Relaxed crystal structures

Ba4Ga4SnSe12 (P-421c), relaxed in r2SCAN+rVV10:
{"group": "P-42_1c", "cell": {"a": 13.663, "c": 6.487}, "sites": [["Ba", "8e", 0.0207, 0.3062, 0.4534], ["Ga", "8e", 0.1431, 0.7556, 0.9477], ["Sn", "2a", 0, 0, 0], ["Se", "8e", 0.0138, 0.6417, 0.9559], ["Se", "8e", 0.0919, 0.8947, 0.7422], ["Se", "8e", 0.1961, 0.794, 0.2924]]}

LiMg2GaSe4 (I-42m), relaxed in r2SCAN+rVV10:
{"group": "I-42m", "cell": {"a": 5.914, "c": 11.268}, "sites": [["Li", "2a", 0, 0, 0], ["Mg", "4d", 0, 0.5, 0.25], ["Ga", "2b", 0, 0, 0.5], ["Se", "8i", 0.2393, 0.2393, 0.3806]]}

BeInGaSe4 (I-4), relaxed in r2SCAN+rVV10:
{"group": "I-4", "cell": {"a": 5.538, "c": 10.79}, "sites": [["Be", "2a", 0, 0, 0], ["In", "2b", 0, 0, 0.5], ["Ga", "2c", 0, 0.5, 0.25], ["Se", "8g", 0.2126, 0.2331, 0.8685]]}

Cs5Ga3Se7 (C2/m), relaxed in r2SCAN+rVV10:
{"group": "C2/m", "cell": {"a": 18.158, "b": 12.712, "c": 9.69, "beta": 108.6}, "sites": [["Cs", "4g", 0, 0.1478, 0], ["Cs", "4h", 0, 0.2866, 0.5], ["Cs", "4i", 0.4233, 0, 0.8066], ["Cs", "8j", 0.2321, 0.2052, 0.7814], ["Ga", "4i", 0.0717, 0, 0.4418], ["Ga", "4i", 0.2132, 0, 0.3158], ["Ga", "4i", 0.3479, 0, 0.1642], ["Se", "4i", 0.0663, 0, 0.6884], ["Se", "4i", 0.2031, 0, 0.0635], ["Se", "4i", 0.3517, 0, 0.4243], ["Se", "8j", 0.0968, 0.3454, 0.8944], ["Se", "8j", 0.1438, 0.1448, 0.3849]]}
